Relaxed structures from a DFT study of these cases:
- methoxo(methyl)bis(methylcyclopentadienyl)hafnium adsorbed on a full inhibitor layer of butylphosphonic acid (bound by BuPO3H2 → PC4H10O3* + ½ H2; 5.4 per nm²) on bare Cu(111)
- the reaction Hf(MeCp)2Me(OMe) → Hf(MeCp)2(OMe)* + Me* (Hf(MeCp)2Me(OMe) = methoxo(methyl)bis(methylcyclopentadienyl)hafnium) at a full inhibitor layer of butylphosphonic acid (bound by BuPO3H2 → PC4H10O3* + ½ H2; 5.4 per nm²) on bare Cu(111)
- the reaction [C4H9O3P]H* + Hf(MeCp)2Me(OMe) → [C4H9O3P]Hf(MeCp)2(OMe)* + CH4 (Hf(MeCp)2Me(OMe) = methoxo(methyl)bis(methylcyclopentadienyl)hafnium) at a full inhibitor layer of butylphosphonic acid (bound by BuPO3H2 → PC4H10O3* + ½ H2; 5.4 per nm²) on bare Cu(111)
- methoxo(methyl)bis(methylcyclopentadienyl)hafnium adsorbed on a full inhibitor layer of butylphosphonic acid (bound by BuPO3H2 → PC4H10O3* + ½ H2; 5.4 per nm²), less one molecule per cell, on bare Cu(111)
- the reaction [C4H9O3P]H* + Hf(MeCp)2Me(OMe) → [C4H9O3P]Hf(MeCp)2(OMe)* + CH4 (Hf(MeCp)2Me(OMe) = methoxo(methyl)bis(methylcyclopentadienyl)hafnium) at a full inhibitor layer of butylphosphonic acid (bound by BuPO3H2 → PC4H10O3* + ½ H2; 5.4 per nm²), less one molecule per cell, on bare Cu(111)

They can include metastable forms and reference structures, such as a clean host or a free molecule. Learned potentials proposed many of the starting structures, and made any amorphous part.

A slab (C42Cu108H90HfO22P7), relaxed in r2SCAN+rVV10 with the first 54 atoms held:
270
Lattice="13.0813 0 0 -6.5407 11.3288 0 0 0 35" pbc="T T F"
Cu 2.907 0 6
Cu 7.267 0 6
Cu 11.628 0 6
Cu 0.727 1.259 6
Cu 5.087 1.259 6
Cu 9.448 1.259 6
Cu -1.454 2.518 6
Cu 2.907 2.518 6
Cu 7.267 2.518 6
Cu 0.727 3.776 6
Cu 5.087 3.776 6
Cu 9.448 3.776 6
Cu -1.454 5.035 6
Cu 2.907 5.035 6
Cu 7.267 5.035 6
Cu -3.634 6.294 6
Cu 0.727 6.294 6
Cu 5.087 6.294 6
Cu -1.454 7.553 6
Cu 2.907 7.553 6
Cu 7.267 7.553 6
Cu -3.634 8.811 6
Cu 0.727 8.811 6
Cu 5.087 8.811 6
Cu -5.814 10.07 6
Cu -1.453 10.07 6
Cu 2.907 10.07 6
Cu 1.454 0 8.055
Cu 5.814 0 8.055
Cu 10.174 0 8.055
Cu -0.727 1.259 8.055
Cu 3.634 1.259 8.055
Cu 7.994 1.259 8.055
Cu 1.454 2.518 8.055
Cu 5.814 2.518 8.055
Cu 10.174 2.518 8.055
Cu -0.727 3.776 8.055
Cu 3.634 3.776 8.055
Cu 7.994 3.776 8.055
Cu -2.907 5.035 8.055
Cu 1.454 5.035 8.055
Cu 5.814 5.035 8.055
Cu -0.727 6.294 8.055
Cu 3.634 6.294 8.055
Cu 7.994 6.294 8.055
Cu -2.907 7.553 8.055
Cu 1.454 7.553 8.055
Cu 5.814 7.553 8.055
Cu -5.087 8.811 8.055
Cu -0.727 8.811 8.055
Cu 3.634 8.811 8.055
Cu -2.907 10.07 8.055
Cu 1.454 10.07 8.055
Cu 5.814 10.07 8.055
Cu 4.348 0 10.088
Cu 2.183 1.249 10.139
Cu 6.539 1.235 10.097
Cu 10.905 1.228 10.093
Cu 0.005 2.517 10.092
Cu 4.341 2.511 10.08
Cu 8.725 2.482 10.119
Cu 2.164 3.756 10.142
Cu 6.546 3.764 10.094
Cu 10.89 3.758 10.095
Cu 0.011 5.027 10.117
Cu 4.346 5.031 10.115
Cu 8.719 4.992 10.096
Cu -2.194 6.288 10.113
Cu 2.15 6.288 10.109
Cu 6.521 6.262 10.102
Cu -0.03 7.527 10.113
Cu 4.371 7.53 10.128
Cu 8.705 7.52 10.066
Cu -2.184 8.797 10.077
Cu 2.188 8.81 10.096
Cu 6.511 8.815 10.132
Cu -4.38 10.059 10.101
Cu -0.019 10.066 10.099
Cu 4.361 10.057 10.145
Cu 2.159 11.304 10.103
Cu 6.543 11.307 10.103
Cu -3.672 8.752 12.041
Cu 5.065 1.24 12.075
Cu 9.459 1.204 12.113
Cu 0.769 1.259 12.096
Cu 7.294 2.493 12.103
Cu 11.629 2.51 12.077
Cu 5.083 3.78 12.065
Cu -1.478 5.017 12.082
Cu 7.273 5.001 12.131
Cu 2.893 5.05 12.121
Cu 9.43 6.255 12.09
Cu 2.881 7.547 12.099
Cu 7.243 7.537 12.057
Cu 0.719 8.812 12.07
Cu -1.469 10.066 12.081
Cu -3.636 11.301 12.145
Cu 5.13 11.305 12.134
Cu 2.91 2.521 12.209
Cu 9.481 3.672 12.173
Cu 0.703 3.771 12.184
Cu 5.085 6.244 12.21
Cu 0.704 6.342 12.191
Cu -1.483 7.555 12.177
Cu 5.064 8.78 12.222
Cu 2.888 10.025 12.154
Cu 7.296 10.007 12.204
Cu 0.681 11.297 12.169
O 5.692 2.41 13.702
O -0.387 0.977 13.777
O 8.344 5.803 13.822
O 3.147 11.327 13.838
O -2.514 10.393 13.898
O 0.313 3.866 14.131
O -2.259 7.878 14.08
O 0.436 6.449 14.17
O 4.556 8.604 14.186
O 0.651 11.231 14.243
O 9.336 3.5 14.256
O 5.277 6.16 14.257
O -5.701 10.161 14.286
O 3.284 2.602 14.425
H -2.392 6.498 14.702
P 0.354 0.17 14.85
H 2.732 4.136 14.758
P 9.144 4.92 14.786
P 0.822 5.131 14.808
O 2.422 5.079 14.806
P -2.18 9.219 14.82
P 8.57 0.08 14.884
H 2.151 1.546 14.944
P 4.751 2.652 14.891
H 6.969 8.819 14.926
H -0.208 10.137 14.918
H 5.136 4.875 14.979
O -2.521 5.55 15.04
P 5.233 7.507 14.989
H 8.933 2.235 15.089
O 6.701 7.947 15.365
O -0.748 9.439 15.42
O 1.539 0.974 15.487
O 5.077 4.024 15.557
H 1.917 9.204 15.641
O 8.676 1.439 15.662
H 4.821 0.5 15.815
H -4.204 8.687 15.885
H 5.03 10.572 15.859
C 2.219 10.138 16.13
C 5.036 1.494 16.216
C -3.268 9.123 16.24
C 5.804 11.243 16.242
H 7.44 4.235 16.268
H 3.282 10.044 16.343
H 11.866 0.88 16.444
H 6.108 1.53 16.435
C 8.355 4.825 16.388
H 3.468 6.752 16.353
H -0.757 5.017 16.532
C 0.333 5.105 16.535
C 4.405 7.278 16.567
H -3.495 10.146 16.558
H 0.959 3.048 16.692
H 8.054 5.836 16.679
H 4.144 8.276 16.927
H 9.764 3.297 16.982
H 0.583 6.08 16.965
H -2.45 7.287 17.048
H 3.134 1.766 17.206
H 0.437 10.749 17.221
C 0.98 3.952 17.308
H 5.507 5.557 17.279
H 6.886 9.69 17.279
C 9.299 4.192 17.41
C -2.704 8.295 17.398
C 1.435 10.352 17.428
C 4.198 1.782 17.464
H 2.038 4.183 17.484
C 6.468 10.679 17.497
H 10.119 4.887 17.621
C 5.213 6.546 17.639
H 0.699 8.356 17.585
H 4.417 2.793 17.828
H 6.138 7.1 17.836
H -1.769 8.741 17.75
H -5.77 11.319 17.783
H 1.951 11.104 18.038
H 8.453 7.752 18.185
C 1.288 9.045 18.2
H -2.256 11.09 18.193
H 2.273 8.581 18.328
H -0.736 3.318 18.428
H 4.631 9.973 18.384
H 7.787 3.121 18.501
C 4.462 0.774 18.575
C 0.286 3.654 18.636
C -3.697 8.2 18.552
C 8.624 3.798 18.715
H 3.472 5.895 18.714
C 5.506 10.569 18.676
H 11.664 0.24 18.919
H 5.521 0.813 18.851
C 4.427 6.387 18.936
H -3.959 9.212 18.882
H 0.796 2.812 19.118
H 10.025 2.221 19.171
H 8.193 4.687 19.193
H -0.326 5.672 19.177
H 4.178 7.376 19.339
H -2.92 6.372 19.433
H -0.345 9.708 19.47
H 2.539 0.967 19.553
C 9.625 3.127 19.64
H 5.425 4.582 19.594
C 0.248 4.839 19.593
C 0.634 9.228 19.561
C -3.162 7.397 19.73
H 6.517 8.938 19.681
C 3.602 1.023 19.805
H 10.471 3.791 19.841
H 1.257 5.206 19.802
C 6.163 9.949 19.902
C 5.192 5.58 19.976
H -2.248 7.847 20.127
H 0.495 8.271 20.07
H 3.796 2.016 20.222
H 6.138 6.066 20.232
H 1.249 9.861 20.204
H -6.053 10.538 20.219
H 7.401 0.891 20.264
H -0.211 4.567 20.546
H -3.889 7.345 20.543
H 3.804 0.295 20.592
H 9.197 2.846 20.602
H 5.473 9.89 20.746
H 3.248 11.295 20.776
H 4.62 5.459 20.898
H 11.618 1.903 20.999
H 7.002 3.413 21.077
C 6.904 1.192 21.174
C 6.679 2.523 21.597
C 3.326 11.295 21.855
C 6.334 0.331 22.146
C 11.72 1.781 22.077
H -0.229 10.582 22.108
H 8.327 4.841 22.171
H -0.337 1.454 22.279
H 10.092 4.801 22.325
H -1.498 2.758 22.547
H 1.932 9.662 22.475
C 10.744 0.786 22.61
C 2.641 10.427 22.749
C 6 2.5 22.835
C 9.153 4.553 22.837
C 5.793 1.138 23.17
Hf 8.32 1.435 23.193
O 9.109 3.204 23.165
H 4.615 4.084 23.222
C 5.551 3.686 23.623
H 6.287 4.491 23.597
H 9.089 5.167 23.742
C 10.54 0.471 23.97
H 5.308 0.786 24.068
C 3.048 10.751 24.056
H 5.375 3.423 24.666
H 11.023 0.957 24.804
H 2.693 10.294 24.966
C 7.787 1.426 25.381
H 7.125 2.264 25.619
H 7.291 0.516 25.734
H 8.695 1.55 25.979

A slab (C42Cu108H90HfO22P7), relaxed in r2SCAN+rVV10 with the first 54 atoms held:
270
Lattice="13.0813 0 0 -6.5407 11.3288 0 0 0 35" pbc="T T F"
Cu 2.907 0 6
Cu 7.267 0 6
Cu 11.628 0 6
Cu 0.727 1.259 6
Cu 5.087 1.259 6
Cu 9.448 1.259 6
Cu -1.454 2.518 6
Cu 2.907 2.518 6
Cu 7.267 2.518 6
Cu 0.727 3.776 6
Cu 5.087 3.776 6
Cu 9.448 3.776 6
Cu -1.454 5.035 6
Cu 2.907 5.035 6
Cu 7.267 5.035 6
Cu -3.634 6.294 6
Cu 0.727 6.294 6
Cu 5.087 6.294 6
Cu -1.454 7.553 6
Cu 2.907 7.553 6
Cu 7.267 7.553 6
Cu -3.634 8.811 6
Cu 0.727 8.811 6
Cu 5.087 8.811 6
Cu -5.814 10.07 6
Cu -1.453 10.07 6
Cu 2.907 10.07 6
Cu 1.454 0 8.055
Cu 5.814 0 8.055
Cu 10.174 0 8.055
Cu -0.727 1.259 8.055
Cu 3.634 1.259 8.055
Cu 7.994 1.259 8.055
Cu 1.454 2.518 8.055
Cu 5.814 2.518 8.055
Cu 10.174 2.518 8.055
Cu -0.727 3.776 8.055
Cu 3.634 3.776 8.055
Cu 7.994 3.776 8.055
Cu -2.907 5.035 8.055
Cu 1.454 5.035 8.055
Cu 5.814 5.035 8.055
Cu -0.727 6.294 8.055
Cu 3.634 6.294 8.055
Cu 7.994 6.294 8.055
Cu -2.907 7.553 8.055
Cu 1.454 7.553 8.055
Cu 5.814 7.553 8.055
Cu -5.087 8.811 8.055
Cu -0.727 8.811 8.055
Cu 3.634 8.811 8.055
Cu -2.907 10.07 8.055
Cu 1.454 10.07 8.055
Cu 5.814 10.07 8.055
Cu 6.542 1.238 10.096
Cu 10.892 1.239 10.067
Cu 2.157 1.272 10.123
Cu -0.002 2.518 10.097
Cu 4.327 2.505 10.089
Cu 8.731 2.504 10.127
Cu -2.18 3.79 10.122
Cu 6.532 3.752 10.069
Cu -0.033 5.022 10.095
Cu 4.334 5.026 10.147
Cu 8.743 5.008 10.102
Cu 2.176 6.27 10.093
Cu 6.523 6.273 10.076
Cu -0.038 7.527 10.084
Cu 4.369 7.526 10.128
Cu 8.73 7.526 10.101
Cu -2.186 8.774 10.094
Cu 2.186 8.802 10.091
Cu 6.514 8.817 10.125
Cu -4.38 10.047 10.092
Cu 4.353 10.041 10.111
Cu -0.018 10.064 10.099
Cu -6.525 11.319 10.112
Cu -2.193 11.317 10.078
Cu 2.159 11.306 10.102
Cu 2.171 3.774 10.177
Cu -2.186 6.261 10.17
Cu 11.605 2.484 12.04
Cu 7.276 5 12.044
Cu 0.711 6.298 12.046
Cu 7.254 7.544 12.049
Cu 2.873 0.024 12.052
Cu 5.066 1.225 12.069
Cu 9.456 1.213 12.109
Cu 7.294 2.489 12.102
Cu 0.645 3.802 12.118
Cu 5.086 3.764 12.07
Cu 2.877 7.542 12.104
Cu -3.658 8.79 12.099
Cu 0.722 8.77 12.067
Cu 2.878 10.022 12.139
Cu -1.461 10.061 12.079
Cu 5.095 11.305 12.06
Cu 0.695 1.293 12.177
Cu 2.889 2.517 12.243
Cu 9.469 3.709 12.174
Cu 2.877 5.044 12.24
Cu 5.122 6.24 12.181
Cu 9.403 6.281 12.153
Cu -1.439 7.501 12.17
Cu 5.062 8.786 12.208
Cu 7.268 10.046 12.191
Cu 0.683 11.283 12.172
O 5.79 2.551 13.738
O -2.589 9.808 13.783
O 3.207 11.317 13.869
O 0.161 1.272 14.127
O 0.151 4.823 14.128
O 8.894 6.027 14.076
O 2.514 5.557 14.228
O 5.427 6.113 14.215
O 4.567 8.532 14.169
O -5.681 10.14 14.24
O 3.367 2.211 14.343
O 9.643 3.577 14.251
O -1.574 7.541 14.253
O 0.702 11.17 14.283
H -0.757 4.856 14.532
P -1.995 8.888 14.85
P 8.619 0.124 14.888
P 4.749 2.618 14.86
H 4.965 4.845 14.918
P 9.518 4.943 14.922
P 5.292 7.452 14.946
H 7.005 8.811 14.898
P 0.642 0.127 14.991
H 9.044 2.299 14.967
H -1.884 6.352 14.953
H -0.197 10.183 14.991
P 1.329 5.321 15.114
H 2.55 1.14 15.169
O -2.101 5.404 15.358
O 6.726 7.956 15.369
O 8.666 1.557 15.54
O 4.758 4.04 15.512
O -0.791 9.58 15.567
O 1.975 0.536 15.742
H 1.987 3.137 15.674
H -4.028 8.089 15.699
H 5.241 10.507 15.827
H 5.014 0.53 15.929
O 0.855 6.533 15.918
H 2.137 9.328 15.912
H 7.633 4.289 16.134
C -3.216 8.68 16.134
C 5.192 1.563 16.239
H -0.324 2.946 16.296
C 1.571 3.961 16.253
H 3.577 6.537 16.279
H -3.612 9.69 16.296
C 2.319 10.345 16.281
C 6 11.134 16.308
H 6.27 1.669 16.391
C 8.579 4.753 16.441
C 4.456 7.144 16.51
H 12.056 0.753 16.561
H 3.375 10.408 16.554
H 8.324 5.755 16.802
H 4.083 8.11 16.865
C 0.304 3.524 16.983
H 2.35 4.282 16.955
H 9.732 3.034 17.082
H 5.641 5.491 17.229
H 7.066 9.522 17.248
H 0.39 10.541 17.229
H 3.338 1.86 17.308
H -0.308 4.393 17.276
H -2.499 7.019 17.323
C 4.411 1.886 17.514
C 9.258 3.914 17.527
C -2.756 8.077 17.459
C 6.576 10.451 17.547
C 1.442 10.661 17.492
C 5.327 6.481 17.572
Cu 0.397 6.527 17.697
H 6.24 7.07 17.713
H 8.119 0.379 17.78
H 4.644 2.908 17.837
H -1.844 8.581 17.809
H 1.151 1.799 17.92
H 10.064 4.497 17.992
H -5.727 11.083 17.987
H 7.417 2.971 18.06
H 8.293 7.823 18.079
C 0.622 2.705 18.224
H 4.812 9.415 18.185
H -2.006 11.216 18.289
H 11.713 1.87 18.391
H 1.713 8.716 18.351
C -3.859 8.223 18.5
C 4.719 0.911 18.641
C 8.253 3.454 18.579
C 5.518 10.139 18.598
H -4.042 9.29 18.669
C 1.755 9.765 18.684
H 3.664 5.818 18.76
H 4.935 11.041 18.813
H 5.786 0.962 18.881
H 1.328 3.265 18.855
C 4.61 6.357 18.908
C -0.625 2.363 19.02
H 2.785 9.935 19.017
H 9.251 1.608 19.13
H 7.83 4.332 19.08
H 4.34 7.362 19.252
H -1.095 3.27 19.405
H 0.455 5.451 19.39
H -1.144 6.369 19.353
H 0.434 7.316 19.486
H -0.236 9.772 19.542
C 8.824 2.492 19.612
H 2.823 1.07 19.679
H 5.628 4.615 19.694
C -0.1 6.364 19.668
H -3.486 6.454 19.689
H 6.632 8.648 19.707
C -3.566 7.538 19.821
C 0.793 9.993 19.842
C 3.89 1.186 19.888
H -0.414 1.7 19.864
C 6.106 9.588 19.89
C 5.456 5.66 19.964
H 6.436 6.14 20.048
H 4.048 2.208 20.245
H 9.614 2.949 20.209
H 0.82 11.038 20.162
H 8.048 2.152 20.304
H -2.627 7.894 20.255
H 6.826 10.289 20.324
H -2.249 4.672 20.534
H 2.553 7.494 20.489
H -4.362 7.722 20.549
H 5.331 9.394 20.636
H 4.146 0.506 20.705
H 2.492 4.812 20.666
H 1.025 9.374 20.71
H 4.987 5.683 20.949
C 2.386 6.923 21.39
C 2.352 5.505 21.482
C -1.925 4.796 21.554
H -0.361 3.224 21.783
H -1.465 9.908 21.753
Hf 0.013 6.333 21.985
C -0.926 4.038 22.21
H -3.159 6.51 22.242
O -0.63 8.12 22.267
C -2.411 5.762 22.458
C -1.49 9.17 22.562
C 2.169 7.445 22.677
H -2.526 8.826 22.676
C 2.111 5.168 22.825
H 2.098 8.492 22.931
H 2.032 4.166 23.219
C -0.814 4.544 23.529
H -1.184 9.671 23.488
C 1.961 6.368 23.576
C -1.726 5.614 23.689
H -0.153 4.171 24.298
H -2.134 7.454 24.725
C -1.972 6.397 24.937
C 1.792 6.485 25.057
H 1.217 7.373 25.325
H -2.866 6.026 25.446
H 1.289 5.614 25.478
H 2.766 6.565 25.548
H -1.138 6.312 25.634

A slab (C42Cu108H90HfO22P7), relaxed in r2SCAN+rVV10 with the first 54 atoms held:
270
Lattice="13.0813 0 0 -6.5407 11.3288 0 0 0 35" pbc="T T F"
Cu 2.907 0 6
Cu 7.267 0 6
Cu 11.628 0 6
Cu 0.727 1.259 6
Cu 5.087 1.259 6
Cu 9.448 1.259 6
Cu -1.454 2.518 6
Cu 2.907 2.518 6
Cu 7.267 2.518 6
Cu 0.727 3.776 6
Cu 5.087 3.776 6
Cu 9.448 3.776 6
Cu -1.454 5.035 6
Cu 2.907 5.035 6
Cu 7.267 5.035 6
Cu -3.634 6.294 6
Cu 0.727 6.294 6
Cu 5.087 6.294 6
Cu -1.454 7.553 6
Cu 2.907 7.553 6
Cu 7.267 7.553 6
Cu -3.634 8.811 6
Cu 0.727 8.811 6
Cu 5.087 8.811 6
Cu -5.814 10.07 6
Cu -1.453 10.07 6
Cu 2.907 10.07 6
Cu 1.454 0 8.055
Cu 5.814 0 8.055
Cu 10.174 0 8.055
Cu -0.727 1.259 8.055
Cu 3.634 1.259 8.055
Cu 7.994 1.259 8.055
Cu 1.454 2.518 8.055
Cu 5.814 2.518 8.055
Cu 10.174 2.518 8.055
Cu -0.727 3.776 8.055
Cu 3.634 3.776 8.055
Cu 7.994 3.776 8.055
Cu -2.907 5.035 8.055
Cu 1.454 5.035 8.055
Cu 5.814 5.035 8.055
Cu -0.727 6.294 8.055
Cu 3.634 6.294 8.055
Cu 7.994 6.294 8.055
Cu -2.907 7.553 8.055
Cu 1.454 7.553 8.055
Cu 5.814 7.553 8.055
Cu -5.087 8.811 8.055
Cu -0.727 8.811 8.055
Cu 3.634 8.811 8.055
Cu -2.907 10.07 8.055
Cu 1.454 10.07 8.055
Cu 5.814 10.07 8.055
Cu 2.177 1.244 10.134
Cu 6.525 1.242 10.107
Cu 10.904 1.247 10.09
Cu 0.001 2.514 10.082
Cu 4.352 2.504 10.074
Cu 8.707 2.509 10.147
Cu 2.19 3.745 10.117
Cu 6.545 3.766 10.075
Cu 10.882 3.767 10.109
Cu 0.022 5.031 10.122
Cu 4.346 5.037 10.104
Cu 8.72 5.008 10.082
Cu -2.181 6.283 10.118
Cu 2.145 6.287 10.136
Cu 6.505 6.282 10.094
Cu 4.35 7.536 10.118
Cu 8.702 7.535 10.081
Cu -2.176 8.759 10.075
Cu 2.191 8.81 10.104
Cu 6.514 8.806 10.133
Cu 0 10.039 10.084
Cu -4.377 10.054 10.091
Cu 4.356 10.078 10.131
Cu -2.197 11.301 10.072
Cu 2.165 11.317 10.089
Cu 6.542 11.312 10.106
Cu -0.015 7.497 10.167
Cu 5.089 3.797 12.044
Cu 7.25 5.009 12.049
Cu -1.421 10.001 12.026
Cu 5.037 1.205 12.066
Cu 0.741 1.3 12.121
Cu 9.455 1.265 12.089
Cu -1.437 2.554 12.092
Cu 0.748 3.787 12.14
Cu -1.394 5.019 12.109
Cu 2.886 5.024 12.115
Cu -3.587 6.27 12.074
Cu 2.847 7.524 12.128
Cu 7.24 7.541 12.098
Cu -3.649 8.744 12.056
Cu 0.732 8.73 12.109
Cu 2.861 10.041 12.143
Cu -3.687 11.318 12.119
Cu 0.664 11.286 12.101
Cu 5.106 11.325 12.13
Cu 2.907 2.536 12.206
Cu 7.241 2.494 12.151
Cu 9.488 3.754 12.212
Cu 5.041 6.27 12.196
Cu 5.045 8.8 12.155
Cu 7.274 10.014 12.165
Cu -1.397 7.47 12.27
Cu 0.798 6.224 12.752
O -2.774 9.967 13.588
O -0.51 0.894 13.744
O 7.996 6.046 13.655
O 9.636 0.1 13.792
O 4.07 1.744 13.838
O 6.196 3.134 13.871
O 4.356 8.704 14.047
O 7.129 0.031 14.127
O -5.739 10.122 14.178
O 9.203 3.94 14.266
O 4.962 6.239 14.269
H -1.178 4.452 14.372
O -1.856 7.753 14.355
P 4.956 2.684 14.666
P 0.333 0.129 14.812
P 8.489 0.319 14.777
H 8.789 2.58 14.827
H 4.49 4.856 14.767
P 8.631 5.256 14.812
O 1.178 5.852 14.799
H 6.83 8.873 14.779
P -2.232 9.173 14.793
H -0.395 10.465 14.808
H -2.749 6.741 14.924
P 5.003 7.629 14.912
O 1.491 3.401 14.975
O 4.163 3.957 15.088
H 1.431 2.38 15.215
H 11.106 2.466 15.193
O 6.498 8.001 15.214
O 1.464 0.976 15.341
O 8.532 1.758 15.372
C -0.967 4.359 15.449
O -1.005 9.911 15.407
O -3.374 6.149 15.487
P 0.79 4.63 15.608
H -4.296 8.575 15.754
H 1.901 9.564 15.848
H 6.2 1.137 15.869
H -1.475 5.199 15.917
H 6.547 5.341 15.917
H 5.18 10.191 15.905
C -1.484 3.024 15.993
H 7.375 3.817 16.132
C -3.444 9.164 16.101
C 5.463 1.868 16.182
C 7.51 4.897 16.175
H -3.786 10.201 16.185
C 2.141 10.575 16.193
C 5.818 11.022 16.208
H -0.634 2.405 16.285
H 11.702 0.541 16.394
H -0.293 7.199 16.413
H 3.21 10.585 16.415
H 3.376 6.87 16.461
C 4.192 7.597 16.526
H 6.016 2.627 16.737
H 9.76 3.741 16.733
H 3.727 8.576 16.659
H 4.365 0.146 16.822
H 3.447 1.611 17.004
H 1.327 7.458 17.019
C 4.45 1.192 17.116
C 10.627 3.235 17.147
O 1.084 4.727 17.15
H 9.864 1.223 17.212
C 0.272 7.62 17.242
H 0.087 8.692 17.241
H -2.684 7.564 17.305
H 7.169 9.75 17.27
H 4.981 4.26 17.363
C -2.918 8.62 17.427
H 0.312 10.622 17.354
C 6.649 10.69 17.448
C 1.35 10.951 17.449
H 0.887 0.119 17.573
H 7.857 0.707 17.554
H 3.543 5.255 17.58
C 7.99 5.313 17.578
H 9.077 5.357 17.608
H 5.58 6.328 17.567
H 5.982 8.02 17.621
H 3.425 3.519 17.7
C 5.146 7.32 17.684
H -1.982 9.119 17.69
H 7.656 6.329 17.796
C 10.162 2.006 17.897
H -2.008 3.927 17.861
C 4.06 4.368 17.919
H -0.196 2.159 17.972
H -1.882 5.791 18.018
H 7.635 3.321 18.289
H 8.225 8.317 18.291
H 10.935 1.612 18.543
H 9.304 2.231 18.533
C -0.12 7.028 18.548
H 2.099 9.271 18.548
H 6.039 1.157 18.556
C 4.953 1.276 18.565
C -3.913 8.804 18.561
H 5.085 9.792 18.588
H 2.345 2.028 18.703
C 7.515 4.345 18.66
H -4.142 9.866 18.65
C 1.999 10.352 18.69
C 5.806 10.598 18.71
H 11.754 0.176 18.796
H 6.448 4.468 18.838
C -1.192 6.124 18.774
H 3.02 10.739 18.763
C 0.176 2.417 18.944
H 4.776 2.281 18.953
H 4.252 4.444 18.985
H 3.669 6.741 19.143
C 4.525 7.411 19.071
Hf 0.822 4.779 19.231
H 4.137 8.418 19.244
H -1.923 10.562 19.176
C 1.533 2.349 19.334
C 4.373 0.241 19.513
H 3.286 0.305 19.589
H 9.342 4.315 19.805
C 0.495 7.248 19.795
H -3.437 7.174 19.903
H 6.529 7.497 19.903
C -3.435 8.263 19.9
C -0.569 2.888 20.039
C 8.276 4.498 19.966
H 1.383 7.84 19.957
H 7.135 9.497 20.043
H 0.247 10.218 19.963
C 6.573 10.426 20.014
C 1.251 10.645 19.98
H 7.694 0.395 20.138
H -1.637 3.024 20.074
C 5.556 7.06 20.141
H -2.413 8.581 20.123
O 2.443 5.3 20.201
C -1.237 5.809 20.151
H 5.697 5.979 20.206
H -5.805 11.25 20.16
H 8.171 5.505 20.375
H 4.784 0.358 20.518
H -1.967 5.189 20.645
C 1.629 2.719 20.694
H 7.925 3.791 20.721
H -4.076 8.601 20.717
C -0.181 6.495 20.783
H 1.775 10.231 20.845
H 5.886 10.422 20.864
H 3.71 3.119 20.989
C 0.34 3.105 21.113
H 5.269 7.42 21.13
C 2.816 5.856 21.421
H 2.753 6.953 21.402
C 2.862 2.691 21.525
H 3.848 5.586 21.661
H 3.115 1.659 21.776
H 0.068 6.448 21.832
H 0.083 3.469 22.098
H 2.179 5.499 22.24
H 2.729 3.238 22.457
